Relaxed structures: ScZr4TiSi4

In ScZr4TiSi4, every Ti atom was replaced by Nb or Ta. Each began in the structure of ScZr4TiSi4, and the atoms and the lattice relaxed within its symmetry.

ScZr4TiSi4 (P4/m), relaxed in MS1 (VASP):
{"group": "P4/m", "cell": {"a": 6.976, "c": 3.758}, "sites": [["Sc", "1a", 0, 0, 0], ["Si", "4j", 0.1269, 0.6219, 0], ["Ti", "1c", 0.5, 0.5, 0], ["Zr", "4k", 0.1795, 0.3334, 0.5]]}

ScZr4NbSi4 (P4/m), relaxed in PBEsol (our DFT code):
{"group": "P4/m", "cell": {"a": 6.927, "c": 3.706}, "sites": [["Nb", "1c", 0.5, 0.5, 0], ["Sc", "1a", 0, 0, 0], ["Si", "4j", 0.124, 0.6235, 0], ["Zr", "4k", 0.1824, 0.3333, 0.5]]}

ScZr4NbSi4 (P4/m), relaxed in MS1 (VASP):
{"group": "P4/m", "cell": {"a": 6.97, "c": 3.763}, "sites": [["Nb", "1c", 0.5, 0.5, 0], ["Sc", "1a", 0, 0, 0], ["Si", "4j", 0.1242, 0.6227, 0], ["Zr", "4k", 0.1835, 0.3342, 0.5]]}

ScZr4TaSi4 (P4/m), relaxed in PBEsol (our DFT code):
{"group": "P4/m", "cell": {"a": 6.917, "c": 3.709}, "sites": [["Sc", "1a", 0, 0, 0], ["Si", "4j", 0.125, 0.6235, 0], ["Ta", "1c", 0.5, 0.5, 0], ["Zr", "4k", 0.1819, 0.3334, 0.5]]}

ScZr4TaSi4 (P4/m), relaxed in MS1 (VASP):
{"group": "P4/m", "cell": {"a": 6.949, "c": 3.769}, "sites": [["Sc", "1a", 0, 0, 0], ["Si", "4j", 0.1257, 0.6226, 0], ["Ta", "1c", 0.5, 0.5, 0], ["Zr", "4k", 0.1832, 0.3344, 0.5]]}
